Relaxed structures from a DFT study of a C vacancy near the interface of SiO2 on 4H-SiC(11-20)

They can include metastable forms and reference structures, such as a clean host or a free molecule. Learned potentials proposed many of the starting structures, and made any amorphous part.

A periodic cell (C159H8O114Si212, charge +2), relaxed in HSE06:
493
Lattice="10.6618 10.0772 0 -10.6618 10.0772 0 0.455 0.5969 26.1351" pbc="T T T"
C -2.557 12.191 0.543
C 8.105 12.191 0.541
C -4.246 9.519 0.619
C 6.415 9.52 0.617
Si -7.862 10.229 0.629
Si 2.802 10.232 0.625
C -7.834 12.151 0.595
C 2.828 12.152 0.593
Si 4.573 5.186 0.729
C -6.112 7.076 0.667
C 4.55 7.075 0.667
Si -4.321 7.62 0.669
Si 6.343 7.621 0.67
Si -2.547 10.29 0.723
Si 8.118 10.288 0.725
Si 4.573 15.266 0.729
Si 1.026 2.631 0.77
C 0.936 4.53 0.791
C -4.325 4.596 0.833
Si -0.738 5.35 0.797
C -0.609 7.219 0.754
C -9.584 9.513 0.759
C 1.084 9.51 0.763
Si 1.027 12.715 0.766
Si -4.331 12.804 0.778
Si 6.334 12.804 0.775
C 0.935 14.608 0.792
C -4.325 14.673 0.834
Si -0.739 15.432 0.796
C -0.611 17.298 0.752
Si 1.176 7.665 0.897
Si 1.175 17.747 0.899
Si -1.641 2.725 2.141
Si -1.642 12.81 2.14
Si 0.126 0.17 2.228
C -3.39 7.108 2.231
C 7.271 7.108 2.231
Si 3.723 7.71 2.25
Si -1.618 7.768 2.234
C -6.986 9.614 2.204
C 3.673 9.614 2.204
C -1.645 9.657 2.243
C 9.013 9.658 2.242
Si -5.213 10.225 2.162
Si 5.451 10.226 2.16
Si 0.119 10.256 2.217
Si -6.964 12.741 2.187
Si 3.703 12.747 2.18
Si -1.613 17.849 2.239
C 0.12 2.055 2.267
C -1.634 4.618 2.28
C 3.686 4.55 2.251
Si -3.411 5.223 2.316
Si 1.915 5.157 2.291
Si -6.942 7.711 2.253
C -5.199 12.112 2.267
C 0.122 12.133 2.269
C 5.462 12.113 2.266
C 3.685 14.627 2.251
C -1.634 14.697 2.281
Si 1.914 15.24 2.292
Si -3.411 15.302 2.316
C 1.987 7.031 2.385
C 1.985 17.108 2.384
C -4.301 9.615 3.735
C 6.352 9.615 3.73
Si 2.809 10.252 3.738
C -7.868 12.135 3.744
C 2.795 12.135 3.742
C -2.526 12.165 3.729
C 8.133 12.165 3.728
Si 1.012 2.673 3.794
C -4.312 4.572 3.822
C 1.017 4.561 3.824
Si -0.752 5.207 3.808
Si 4.581 5.196 3.782
C -6.047 7.098 3.782
C -0.744 7.113 3.789
C 4.614 7.099 3.78
Si -4.282 7.729 3.767
Si 1.03 7.708 3.816
Si 6.385 7.729 3.767
C -9.634 9.609 3.769
C 1.038 9.601 3.784
Si -7.861 10.242 3.75
Si -2.542 10.279 3.751
Si 8.129 10.272 3.764
Si -4.315 12.76 3.785
Si 1.023 12.765 3.783
Si 6.353 12.76 3.782
C -4.311 14.649 3.821
C 1.017 14.637 3.828
Si -0.751 15.293 3.81
Si 4.579 15.277 3.784
C -0.744 17.191 3.79
Si 1.038 17.797 3.828
Si 0.083 10.288 5.218
Si 0.134 0.166 5.309
C 0.127 2.058 5.328
Si -1.646 2.688 5.293
C -1.643 4.582 5.335
C 3.69 4.575 5.321
Si -3.421 5.206 5.339
Si 1.918 5.176 5.335
C -3.404 7.105 5.316
C 1.929 7.11 5.346
C 7.257 7.104 5.314
Si -6.96 7.723 5.31
Si -1.642 7.724 5.306
Si 3.719 7.713 5.309
C -6.972 9.612 5.295
C -1.638 9.617 5.319
C 3.674 9.604 5.292
C 9.013 9.625 5.304
Si -5.201 10.245 5.286
Si 5.48 10.25 5.285
C -5.199 12.137 5.319
C 0.132 12.133 5.334
C 5.461 12.136 5.319
Si -6.979 12.755 5.292
Si -1.661 12.779 5.295
Si 3.691 12.768 5.278
C 3.687 14.649 5.323
C -1.64 14.656 5.337
Si -3.419 15.285 5.338
Si 1.915 15.284 5.341
Si -1.634 17.811 5.319
C 1.925 17.175 5.353
C -6.073 7.1 6.843
C 4.589 7.099 6.843
Si -4.303 7.727 6.845
Si 6.369 7.724 6.845
C -4.308 9.616 6.832
C 6.349 9.615 6.831
Si -7.863 10.243 6.837
Si -2.547 10.259 6.841
Si 2.903 10.284 6.832
Si 8.132 10.25 6.842
C -7.867 12.14 6.834
C -2.538 12.144 6.838
C 2.787 12.134 6.833
C 8.124 12.144 6.838
Si 1.017 2.674 6.864
C -4.308 4.577 6.869
C 1.025 4.577 6.874
Si -0.756 5.184 6.864
Si 4.583 5.201 6.856
C -0.749 7.119 6.856
Si 1.034 7.542 6.874
C -9.641 9.617 6.851
Si -4.322 12.766 6.856
Si 1.018 12.776 6.864
Si 6.35 12.767 6.856
C 1.024 14.648 6.874
C -4.307 14.653 6.869
Si -0.751 15.291 6.864
Si 4.581 15.285 6.856
C -0.744 17.183 6.855
Si 1.032 17.806 6.871
C 0.125 2.066 8.405
Si -1.65 2.686 8.386
C -1.64 4.581 8.393
C 3.693 4.576 8.391
Si -3.418 5.207 8.399
Si 1.92 5.18 8.413
C -3.407 7.105 8.378
C 1.926 7.113 8.407
C 7.253 7.104 8.38
Si -6.965 7.725 8.377
Si -1.642 7.719 8.403
Si 3.713 7.714 8.376
C -6.976 9.614 8.375
C -1.64 9.611 8.365
C 3.666 9.605 8.374
C 9.013 9.619 8.379
Si -5.205 10.247 8.376
Si 5.475 10.252 8.374
C -5.203 12.141 8.392
C 0.128 12.141 8.4
C 5.456 12.14 8.391
Si -6.983 12.758 8.377
Si -1.667 12.778 8.383
Si 3.687 12.771 8.39
C -1.638 14.656 8.392
C 3.689 14.65 8.389
Si -3.416 15.287 8.399
Si 1.917 15.289 8.408
C 1.922 17.18 8.399
Si -1.633 17.808 8.389
Si 0.13 20.325 8.391
Si 0.068 10.296 8.493
C -4.302 4.577 9.932
C 1.029 4.579 9.944
Si -0.747 5.204 9.928
Si 4.587 5.202 9.932
C -6.068 7.098 9.896
C -0.738 7.104 9.92
C 4.593 7.099 9.897
Si -4.296 7.726 9.917
Si 1.026 7.719 9.947
Si 6.371 7.726 9.916
C -9.649 9.623 9.928
C -4.313 9.617 9.909
C 1.023 9.614 9.914
C 6.34 9.617 9.912
Si -7.871 10.242 9.917
Si 8.124 10.249 9.916
Si -2.548 10.256 9.932
Si 2.798 10.253 9.927
C -7.875 12.136 9.901
C -2.542 12.144 9.919
C 2.788 12.136 9.903
C 8.118 12.144 9.921
Si -4.323 12.767 9.939
Si 6.345 12.767 9.941
C -4.3 14.655 9.933
C 1.029 14.655 9.94
Si -0.746 15.29 9.926
Si 4.586 15.283 9.93
C -0.737 17.182 9.918
Si 1.034 17.809 9.933
Si 1.012 2.684 9.954
Si 1.023 12.778 9.966
C -3.38 7.106 11.438
C 7.281 7.107 11.438
Si -6.956 7.714 11.429
Si 3.708 7.713 11.431
C -6.982 9.604 11.448
C -1.654 9.623 11.446
C 3.677 9.604 11.448
C 9.004 9.624 11.447
Si -6.995 12.757 11.435
Si 3.672 12.763 11.442
C 0.11 2.082 11.508
Si -1.66 2.691 11.464
C -1.628 4.58 11.452
C 3.697 4.564 11.459
Si -3.405 5.208 11.467
Si 1.933 5.208 11.483
C 1.932 7.106 11.456
Si -1.614 7.733 11.465
Si -5.221 10.254 11.454
Si 0.11 10.268 11.486
Si 5.443 10.255 11.455
C -5.217 12.145 11.476
C 5.444 12.146 11.476
C 0.111 12.16 11.506
Si -1.662 12.776 11.464
C 3.697 14.642 11.458
C -1.627 14.659 11.451
Si -3.405 15.287 11.467
Si 1.932 15.291 11.481
C 1.931 17.183 11.456
Si -1.609 17.815 11.459
Si 0.12 20.336 11.472
C -6.01 7.038 12.894
C 4.652 7.038 12.893
C -7.928 12.114 12.907
C 2.733 12.115 12.908
C -4.283 4.573 13.014
C 1.081 4.624 13.045
Si -0.711 5.232 12.97
Si 4.599 5.16 13.007
C -0.705 7.116 12.996
Si -4.278 7.741 12.954
Si 1.075 7.743 13.014
Si 6.386 7.742 12.953
C -4.357 9.632 12.979
C 1 9.621 12.995
C 6.303 9.633 12.979
Si -7.897 10.234 12.986
Si -2.583 10.231 12.987
Si 2.767 10.237 12.989
Si 8.083 10.23 12.983
C -2.577 12.127 12.987
C 8.084 12.127 12.989
Si -4.333 12.767 13.036
Si 6.331 12.767 13.037
C -4.283 14.65 13.013
C 1.081 14.702 13.044
Si 4.599 15.239 13.007
Si -0.711 15.313 12.969
C -0.706 17.194 12.995
Si 1.075 17.824 13.011
C 0.998 19.7 13.001
Si 1.016 2.725 13.063
Si 1.018 12.807 13.066
Si -1.684 2.735 14.439
Si -6.802 7.688 14.394
Si 3.861 7.687 14.393
Si -7.092 12.675 14.432
Si 3.57 12.677 14.434
Si -1.685 12.815 14.439
C -1.626 4.615 14.47
Si -3.376 5.305 14.494
C -3.4 7.165 14.496
C 2.079 7.211 14.525
C 7.262 7.165 14.495
Si -1.641 7.703 14.524
C -6.949 9.529 14.48
C 3.714 9.528 14.479
C -1.674 9.56 14.457
C 8.987 9.561 14.459
Si 0.032 10.224 14.505
Si 10.696 10.222 14.505
C -1.626 14.692 14.47
Si -3.376 15.383 14.494
C 2.078 17.289 14.527
Si -1.64 17.782 14.522
C 0.06 2.043 14.588
C 3.725 4.501 14.583
Si 1.996 5.33 14.596
Si -5.219 10.226 14.574
Si 5.444 10.227 14.573
C -5.304 12.123 14.559
C 0.06 12.12 14.587
C 5.356 12.123 14.559
C 3.724 14.578 14.584
Si 1.995 15.411 14.597
H -2.167 9.938 15.361
H 8.495 9.938 15.363
H -7.788 12.162 15.627
H 2.871 12.16 15.626
O -5.9 7.273 15.724
O 4.761 7.272 15.723
O -4.232 5.01 15.849
O 0.961 5.064 15.816
O -0.958 6.926 15.838
O -7.604 9.484 15.785
O -4.459 9.472 15.819
O 0.564 9.466 15.844
O 3.058 9.484 15.784
O 6.2 9.471 15.819
O -4.232 15.088 15.849
O 0.96 15.139 15.815
O -0.961 17.003 15.839
O 0.561 19.544 15.85
Si -0.644 5.319 15.908
O -5.188 12.771 15.852
O 5.47 12.771 15.854
Si -0.645 15.397 15.907
O 0.334 2.443 15.971
Si -4.368 7.828 15.972
Si 6.295 7.828 15.971
Si 1.787 8.413 15.959
O -2.205 12.421 15.955
O 8.457 12.422 15.957
O 0.333 12.517 15.971
Si -5.672 14.358 15.988
Si 4.989 14.36 15.989
Si 1.785 18.491 15.96
Si -0.974 2.814 16.936
Si -0.975 12.891 16.935
O -1.059 4.432 17.206
O -1.06 14.508 17.204
O 1.663 7.625 17.346
O 1.664 17.701 17.348
O 4.359 4.599 17.422
O -3.725 7.502 17.424
O 6.935 7.501 17.424
O 4.358 14.677 17.422
O -0.968 2.081 18.335
O -0.97 12.158 18.334
Si -3.508 8.126 18.92
Si 7.153 8.126 18.919
Si 1.717 7.801 18.951
O -2.068 8.876 18.981
O 8.593 8.875 18.98
Si -6.121 14.356 18.988
Si 4.542 14.357 18.989
Si 1.716 17.879 18.951
O -4.821 9.047 19.148
O 5.841 9.048 19.148
O -7.373 8.049 19.233
O 3.289 8.048 19.231
O 0.61 8.918 19.344
O -6.668 12.891 19.288
O 3.998 12.89 19.289
O 0.609 18.996 19.345
O -4.561 14.408 19.372
O 6.102 14.412 19.371
O -6.948 10.44 19.631
O 3.711 10.439 19.628
O 1.384 6.48 19.831
O 1.384 16.558 19.833
Si -1.345 2.126 19.902
O 3.722 5.324 19.876
Si -6.266 9.028 19.865
Si 4.396 9.028 19.863
Si -1.344 12.203 19.903
O 3.721 15.399 19.877
Si -0.84 9.217 20.001
Si -0.841 19.294 20.001
O -3.471 7.082 20.143
O 7.188 7.083 20.143
O -2.893 12.553 20.13
O 7.769 12.554 20.128
O 1.714 2 20.266
Si -7.359 11.828 20.255
Si 3.304 11.828 20.254
O 1.716 12.08 20.265
O -0.985 10.75 20.45
O 9.674 10.749 20.451
Si -3.786 13.782 20.646
Si 6.876 13.783 20.645
O -0.492 3.21 20.734
O -0.492 13.288 20.734
Si 2.453 5.713 20.787
Si 2.453 15.791 20.788
Si 0.99 2.991 21.312
O -2.927 4.875 21.333
Si 0.991 13.07 21.312
O -2.927 14.953 21.331
O 1.738 4.414 21.407
O -0.936 8.429 21.4
O -6.073 8.656 21.424
O 4.587 8.656 21.422
O 1.738 14.493 21.409
O -0.938 18.505 21.398
Si -3.489 6.359 21.587
Si -3.489 16.437 21.586
O -6.933 11.873 21.809
O 3.73 11.869 21.808
O -4.831 13.314 21.763
O 5.828 13.314 21.759
O 3.017 6.615 22.012
O 3.017 16.693 22.013
O -5.004 6.372 22.168
O 5.657 6.372 22.168
Si -6.258 7.371 22.384
Si 4.403 7.371 22.382
O -2.552 7.013 22.731
Si -5.652 12.291 22.675
Si 5.011 12.29 22.672
O -2.553 17.09 22.731
O 1.012 2.319 22.796
Si -1.672 8.36 22.823
O 1.012 12.396 22.796
Si -1.673 18.436 22.823
O -4.758 11.008 23.014
O 5.905 11.008 23.014
O -2.665 9.581 23.163
O 7.994 9.58 23.161
O -6.267 7.882 23.916
O 4.394 7.883 23.915
Si -3.468 10.741 23.941
Si 7.196 10.741 23.941
O -0.53 8.279 23.979
O -2.575 12.097 23.966
O 8.087 12.097 23.965
O -6.12 12.986 24.047
O 4.54 12.986 24.044
O -0.532 18.355 23.979
O -0.617 3.775 24.08
O -0.617 13.851 24.081
Si 0.862 3.136 24.175
Si 0.861 13.212 24.175
O 2.225 4.022 24.37
O 2.223 14.099 24.372
O -3.066 4.553 24.466
O -3.068 14.63 24.465
Si -2.011 3.3 24.767
Si -2.013 13.379 24.767
Si 3.644 3.664 25.13
Si 3.645 13.743 25.127
Si -6.705 8.343 25.383
Si 3.96 8.342 25.382
Si -0.359 8.973 25.416
O -4.176 10.473 25.407
O 6.483 10.472 25.405
Si -0.357 19.052 25.414
Si -2.89 5.788 25.524
O -3.211 7.408 25.487
O 7.448 7.407 25.487
O -6.79 9.979 25.499
O 3.871 9.979 25.5
Si -2.891 15.866 25.524
O 0.767 2.447 25.645
O 4.32 5.088 25.554
O 0.969 9.947 25.563
O -1.505 10.107 25.554
O 9.154 10.106 25.552
O 0.767 12.523 25.647
O 4.32 15.165 25.555
O 0.97 20.024 25.553
O -1.284 5.647 25.704
O 2.475 7.737 25.724
H -4.647 12.96 25.75
O -1.285 15.721 25.705
O 2.473 17.814 25.724
H 6.012 12.961 25.75
H 1.914 5.524 26.054
H 1.914 15.604 26.056

A periodic cell (C159H8O114Si212, charge +1, net moment 1 μB), relaxed in HSE06:
493
Lattice="10.6618 10.0772 0 -10.6618 10.0772 0 0.455 0.5969 26.1351" pbc="T T T"
C -2.552 12.199 0.543
C 8.113 12.2 0.54
C -4.237 9.527 0.624
C 6.426 9.527 0.613
Si -7.852 10.238 0.633
Si 2.81 10.238 0.615
C -7.828 12.16 0.597
C 2.835 12.161 0.585
Si 4.577 5.194 0.735
C -6.104 7.086 0.666
C 4.556 7.082 0.669
Si -4.312 7.629 0.674
Si 6.349 7.628 0.672
C 1.088 9.52 0.748
Si -2.538 10.296 0.731
Si 8.127 10.296 0.724
Si 4.58 15.276 0.729
Si 1.032 2.643 0.778
C 0.943 4.54 0.799
C -4.318 4.606 0.834
Si -0.731 5.36 0.804
C -0.603 7.229 0.758
C -9.575 9.523 0.761
Si 1.033 12.724 0.764
Si -4.325 12.81 0.782
Si 6.341 12.813 0.776
C 0.941 14.619 0.787
C -4.321 14.679 0.836
Si -0.734 15.44 0.798
C -0.606 17.307 0.751
Si 1.182 7.677 0.909
Si 1.181 17.757 0.901
Si -1.634 2.735 2.145
Si -1.635 12.816 2.142
Si 0.134 0.179 2.231
C -3.382 7.116 2.234
C 7.274 7.114 2.232
Si -1.608 7.778 2.244
C -6.975 9.624 2.207
C 3.688 9.623 2.184
C -1.634 9.666 2.245
C 9.022 9.666 2.238
Si -5.199 10.232 2.172
Si 5.462 10.233 2.155
Si 0.132 10.263 2.209
Si -6.959 12.75 2.193
Si 3.709 12.755 2.177
C 3.692 14.638 2.246
Si -1.61 17.856 2.241
C 0.127 2.065 2.272
C -1.628 4.627 2.284
C 3.689 4.558 2.255
Si -3.405 5.233 2.32
Si 1.918 5.169 2.304
Si -6.934 7.721 2.255
Si 3.727 7.72 2.254
C -5.194 12.119 2.269
C 0.128 12.143 2.259
C 5.469 12.121 2.261
C -1.63 14.705 2.28
Si -3.408 15.308 2.32
Si 1.92 15.251 2.29
C 1.991 7.042 2.398
C 1.993 17.119 2.382
C -4.28 9.624 3.743
C 1.053 9.617 3.745
C 6.363 9.621 3.722
Si 2.821 10.257 3.719
C -7.865 12.144 3.747
C 2.802 12.146 3.732
C -2.52 12.172 3.728
C 8.138 12.17 3.725
Si 1.017 2.688 3.804
C -4.307 4.58 3.821
C 1.022 4.578 3.838
Si -0.747 5.219 3.817
Si 4.58 5.206 3.79
C -6.04 7.108 3.78
C -0.739 7.123 3.796
C 4.61 7.107 3.786
Si -4.272 7.739 3.773
Si 1.036 7.731 3.837
Si 6.383 7.737 3.77
C -9.628 9.615 3.77
Si -7.855 10.25 3.754
Si -2.506 10.284 3.772
Si 8.134 10.278 3.761
Si -4.308 12.764 3.789
Si 1.027 12.778 3.777
Si 6.359 12.767 3.781
C -4.311 14.654 3.823
C 1.023 14.651 3.82
Si -0.747 15.299 3.811
Si 4.585 15.287 3.782
C -0.741 17.198 3.789
Si 1.042 17.803 3.829
Si 0.136 0.17 5.31
C 0.129 2.062 5.33
Si -1.644 2.693 5.294
C -1.641 4.582 5.338
C 3.682 4.59 5.326
Si -3.415 5.213 5.341
C -3.396 7.113 5.318
C 7.256 7.108 5.313
Si -6.957 7.728 5.311
Si -1.626 7.735 5.324
Si 3.703 7.731 5.317
C -6.967 9.617 5.295
C -1.577 9.63 5.336
C 3.697 9.618 5.263
C 9.015 9.628 5.302
Si -5.193 10.249 5.29
Si 0.2 10.31 5.252
Si 5.48 10.254 5.274
C -5.199 12.143 5.319
C 5.467 12.142 5.311
C 0.137 12.166 5.314
Si -6.98 12.767 5.296
Si -1.649 12.783 5.292
Si 3.697 12.779 5.272
C -1.641 14.663 5.335
C 3.692 14.66 5.316
Si -3.418 15.29 5.34
Si 1.918 15.287 5.34
Si -1.634 17.814 5.319
Si 1.907 5.217 5.362
C 1.901 7.16 5.399
C 1.927 17.18 5.353
C -6.073 7.102 6.843
C 4.584 7.103 6.845
Si -4.3 7.727 6.847
Si 6.362 7.726 6.844
C -4.299 9.617 6.831
C 6.345 9.616 6.824
Si -7.862 10.245 6.837
Si -2.527 10.252 6.844
Si 2.814 10.303 6.751
Si 8.127 10.25 6.839
C -7.867 12.14 6.834
C -2.534 12.14 6.832
C 8.124 12.143 6.837
C 2.8 12.164 6.817
Si 1.017 2.68 6.867
C -4.308 4.577 6.867
C 1.02 4.575 6.884
Si -0.758 5.19 6.872
Si 4.581 5.206 6.859
C -0.771 7.096 6.872
C -9.64 9.616 6.85
Si -4.315 12.764 6.856
Si 1.022 12.772 6.854
Si 6.349 12.766 6.851
C -4.307 14.653 6.868
C 1.023 14.652 6.873
Si -0.75 15.289 6.863
Si 4.581 15.286 6.855
C -0.745 17.183 6.854
Si 1.031 17.805 6.871
Si 0.984 7.674 6.963
C 3.619 9.612 8.329
C 0.123 2.062 8.406
Si -1.653 2.683 8.387
C -1.646 4.572 8.399
C 3.691 4.569 8.392
Si -3.423 5.201 8.401
Si 1.916 5.182 8.42
C -3.423 7.094 8.387
C 1.924 7.085 8.436
C 7.252 7.097 8.377
Si -6.966 7.722 8.376
Si -1.659 7.709 8.407
Si 3.691 7.719 8.372
C -6.975 9.611 8.374
C -1.669 9.596 8.386
C 9.009 9.615 8.376
Si -5.2 10.243 8.376
Si 0.095 10.168 8.447
Si 5.44 10.248 8.353
C -5.202 12.137 8.391
C 0.141 12.078 8.374
C 5.452 12.138 8.385
Si -1.647 12.747 8.376
Si -6.981 12.756 8.376
Si 3.683 12.768 8.376
C -1.633 14.638 8.389
C 3.689 14.651 8.387
Si -3.413 15.278 8.397
Si 1.915 15.283 8.404
C 1.92 17.177 8.399
Si -1.637 17.803 8.386
Si 0.126 20.322 8.389
C -4.308 4.568 9.934
Si -0.75 5.197 9.93
Si 4.583 5.2 9.927
C -6.075 7.093 9.9
C -0.744 7.094 9.928
C 4.586 7.098 9.894
Si -4.304 7.721 9.92
Si 6.362 7.722 9.909
C -9.653 9.616 9.926
C -4.321 9.611 9.917
C 6.322 9.613 9.897
Si -7.874 10.237 9.915
Si -2.551 10.244 9.932
Si 2.782 10.239 9.909
Si 8.11 10.242 9.908
C -7.878 12.13 9.9
C -2.541 12.134 9.917
C 2.786 12.126 9.893
C 8.112 12.136 9.92
Si 1.015 12.744 9.942
Si -4.321 12.76 9.936
Si 6.338 12.758 9.936
C -4.303 14.649 9.931
C 1.024 14.635 9.932
Si -0.747 15.277 9.92
Si 4.581 15.278 9.927
C -0.741 17.173 9.915
Si 1.029 17.802 9.93
Si 1.009 2.679 9.954
C 1.025 4.567 9.951
Si 1.028 7.706 9.963
C 1.015 9.597 9.952
C -3.387 7.097 11.442
C 7.275 7.1 11.434
Si -6.964 7.706 11.428
Si 3.701 7.705 11.429
C 3.67 9.596 11.438
C 8.995 9.616 11.441
Si 5.434 10.246 11.445
Si -6.997 12.751 11.432
Si 3.665 12.752 11.431
C -1.631 14.65 11.449
C 0.104 2.073 11.509
Si -1.666 2.683 11.462
C -1.634 4.571 11.456
C 3.694 4.557 11.459
Si -3.411 5.2 11.466
Si 1.928 5.198 11.487
C 1.929 7.091 11.474
Si -1.618 7.725 11.467
C -6.99 9.597 11.45
C -1.661 9.613 11.455
Si -5.227 10.246 11.454
Si 0.107 10.253 11.489
C -5.22 12.138 11.475
C 0.106 12.148 11.501
C 5.438 12.137 11.473
Si -1.664 12.764 11.459
C 3.691 14.632 11.455
Si -3.408 15.28 11.463
Si 1.924 15.276 11.473
C 1.924 17.171 11.454
Si -1.616 17.806 11.452
Si 0.112 20.329 11.468
C -6.017 7.029 12.894
C 4.647 7.03 12.893
Si 6.38 7.735 12.948
C -7.933 12.106 12.907
C 2.727 12.105 12.902
C -4.29 4.564 13.014
Si -0.717 5.223 12.971
Si 4.595 5.153 13.004
C -0.711 7.106 13.003
Si -4.285 7.734 12.953
Si 1.07 7.736 13.021
C -4.364 9.624 12.982
C 0.994 9.613 13.009
C 6.296 9.625 12.973
Si -7.904 10.227 12.984
Si -2.587 10.222 12.988
Si 2.76 10.227 12.98
Si 8.076 10.221 12.976
C -2.582 12.119 12.987
C 8.077 12.118 12.989
Si -4.336 12.759 13.033
Si 6.324 12.758 13.032
C -4.287 14.643 13.012
C 1.075 14.692 13.041
Si 4.592 15.23 13.002
Si -0.716 15.304 12.963
C -0.712 17.185 12.992
Si 1.069 17.815 13.006
C 0.991 19.691 12.999
Si 1.01 2.716 13.062
C 1.076 4.613 13.051
Si 1.011 12.796 13.057
Si -1.691 2.725 14.438
Si -6.808 7.68 14.392
Si 3.856 7.679 14.393
Si -7.097 12.668 14.43
Si 3.562 12.667 14.426
Si -1.689 12.806 14.435
C -1.633 4.605 14.473
Si -3.383 5.297 14.493
C -3.407 7.157 14.498
C 2.074 7.203 14.534
C 7.257 7.158 14.493
Si -1.648 7.696 14.526
C -6.956 9.521 14.479
C 3.709 9.52 14.473
C -1.68 9.553 14.464
C 8.98 9.553 14.454
Si 0.028 10.214 14.511
Si 10.688 10.213 14.501
C -1.631 14.685 14.468
Si -3.381 15.376 14.49
C 2.071 17.281 14.524
Si -1.646 17.775 14.516
C 0.054 2.033 14.586
C 3.721 4.494 14.584
Si 1.989 5.322 14.599
Si -5.226 10.219 14.572
Si 5.438 10.219 14.565
C -5.309 12.116 14.558
C 0.055 12.112 14.584
C 5.349 12.115 14.555
C 3.717 14.569 14.58
Si 1.988 15.401 14.59
H -2.173 9.929 15.367
H 8.486 9.93 15.357
H -7.791 12.155 15.627
H 2.866 12.153 15.621
O -5.908 7.266 15.725
O 4.757 7.269 15.725
O -4.24 5.004 15.85
O 0.955 5.058 15.821
O -0.968 6.918 15.845
O -7.613 9.477 15.785
O -4.469 9.465 15.821
O 3.05 9.484 15.777
O 6.196 9.467 15.814
O -4.236 15.083 15.848
O 0.955 15.135 15.813
O -0.966 16.998 15.836
O 0.552 19.536 15.847
Si -0.651 5.311 15.908
O 0.555 9.46 15.857
O -5.191 12.765 15.852
O 5.466 12.764 15.85
Si -0.65 15.391 15.902
O 0.331 2.434 15.97
Si -4.375 7.821 15.97
Si 6.292 7.824 15.966
Si 1.783 8.41 15.959
O -2.208 12.416 15.956
O 8.454 12.412 15.96
O 0.331 12.515 15.968
Si -5.675 14.351 15.984
Si 4.982 14.351 15.982
Si 1.777 18.484 15.954
Si -0.975 2.806 16.933
Si -0.977 12.888 16.93
O -1.063 4.423 17.208
O -1.063 14.505 17.203
O 1.657 17.698 17.346
O 4.359 4.593 17.421
O -3.732 7.499 17.425
O 6.934 7.501 17.422
O 1.665 7.625 17.352
O 4.352 14.67 17.418
O -0.96 2.076 18.336
O -0.969 12.156 18.332
Si -3.512 8.127 18.917
Si 7.154 8.124 18.916
Si 1.713 17.884 18.947
Si 1.714 7.808 18.954
O -2.072 8.877 18.982
O 8.593 8.878 18.98
Si -6.12 14.362 18.988
Si 4.541 14.365 18.985
O 5.842 9.044 19.15
O -4.822 9.051 19.147
O -7.377 8.058 19.227
O 3.284 8.059 19.24
O 0.605 8.923 19.345
O -6.666 12.899 19.302
O 3.992 12.904 19.302
O 0.608 19.002 19.342
O -4.56 14.418 19.374
O 6.103 14.418 19.364
O -6.944 10.448 19.631
O 3.728 10.45 19.629
O 1.382 6.487 19.837
O 1.384 16.566 19.835
Si -1.341 2.129 19.901
O 3.72 5.334 19.869
Si -6.267 9.032 19.862
Si 4.398 9.032 19.867
Si -1.344 12.208 19.899
O 3.726 15.418 19.869
Si -0.844 9.221 20.002
Si -0.842 19.298 20
O -3.476 7.087 20.144
O 7.195 7.081 20.139
O -2.891 12.562 20.126
O 7.773 12.563 20.12
O 1.717 2 20.273
Si -7.355 11.832 20.263
Si 3.307 11.832 20.261
O 1.717 12.071 20.269
O -0.992 10.754 20.451
O 9.67 10.751 20.454
Si -3.786 13.789 20.648
Si 6.876 13.79 20.639
O -0.489 3.211 20.736
O -0.487 13.291 20.727
Si 2.454 5.718 20.786
Si 2.457 15.797 20.784
Si 0.993 2.994 21.318
O -2.929 4.881 21.33
Si 0.994 13.071 21.309
O -2.926 14.957 21.336
O 1.743 4.417 21.403
O -0.938 8.434 21.401
O -6.076 8.658 21.42
O 4.588 8.662 21.427
O 1.748 14.492 21.395
O -0.933 18.507 21.397
Si -3.491 6.365 21.588
Si -3.486 16.442 21.587
O 5.826 13.317 21.747
O -6.929 11.87 21.817
O 3.732 11.87 21.815
O -4.833 13.316 21.759
O 3.019 6.619 22.012
O 3.018 16.696 22.013
O -5.006 6.377 22.169
O 5.659 6.377 22.164
Si -6.259 7.377 22.386
Si 4.405 7.375 22.386
O -2.554 7.021 22.73
Si -5.648 12.296 22.681
Si 5.016 12.297 22.674
O -2.551 17.1 22.728
O 1.018 2.326 22.802
Si -1.672 8.366 22.828
O 1.014 12.405 22.794
Si -1.667 18.445 22.824
O -4.751 11.016 23.02
O 5.915 11.019 23.012
O -2.664 9.589 23.164
O 8.003 9.593 23.154
O -6.267 7.893 23.915
O 4.394 7.88 23.918
Si -3.46 10.751 23.949
Si 7.206 10.752 23.942
O -0.531 8.282 23.982
O -2.568 12.106 23.965
O 8.094 12.111 23.96
O -6.117 12.997 24.047
O 4.549 13.002 24.039
O -0.526 18.366 23.978
O -0.609 3.785 24.079
O -0.613 13.86 24.078
Si 0.868 3.146 24.181
Si 0.866 13.224 24.173
O 2.232 4.032 24.37
O 2.231 14.109 24.362
O -3.056 4.566 24.465
O -3.062 14.638 24.466
Si -2.003 3.312 24.771
Si -2.006 13.387 24.772
Si 3.649 3.673 25.137
Si 3.651 13.755 25.126
Si 3.963 8.346 25.387
Si -6.698 8.354 25.387
Si -0.351 8.979 25.418
O -4.168 10.482 25.411
O 6.493 10.48 25.401
Si -0.35 19.062 25.416
Si -2.881 5.798 25.529
O -3.202 7.417 25.489
O 7.452 7.413 25.486
O 0.98 9.948 25.544
O -6.783 9.99 25.5
O 3.876 9.983 25.486
O 9.162 10.119 25.544
O 4.327 15.177 25.55
Si -2.887 15.872 25.529
O 4.326 5.097 25.556
O -1.497 10.116 25.556
O 0.775 12.533 25.641
O 0.977 20.035 25.554
O 0.773 2.46 25.65
O -1.274 5.654 25.708
O 2.481 7.741 25.735
H 6.023 12.974 25.746
O -1.28 15.729 25.705
O 2.479 17.826 25.723
H -4.642 12.969 25.753
H 1.924 5.536 26.064
H 1.917 15.617 26.05
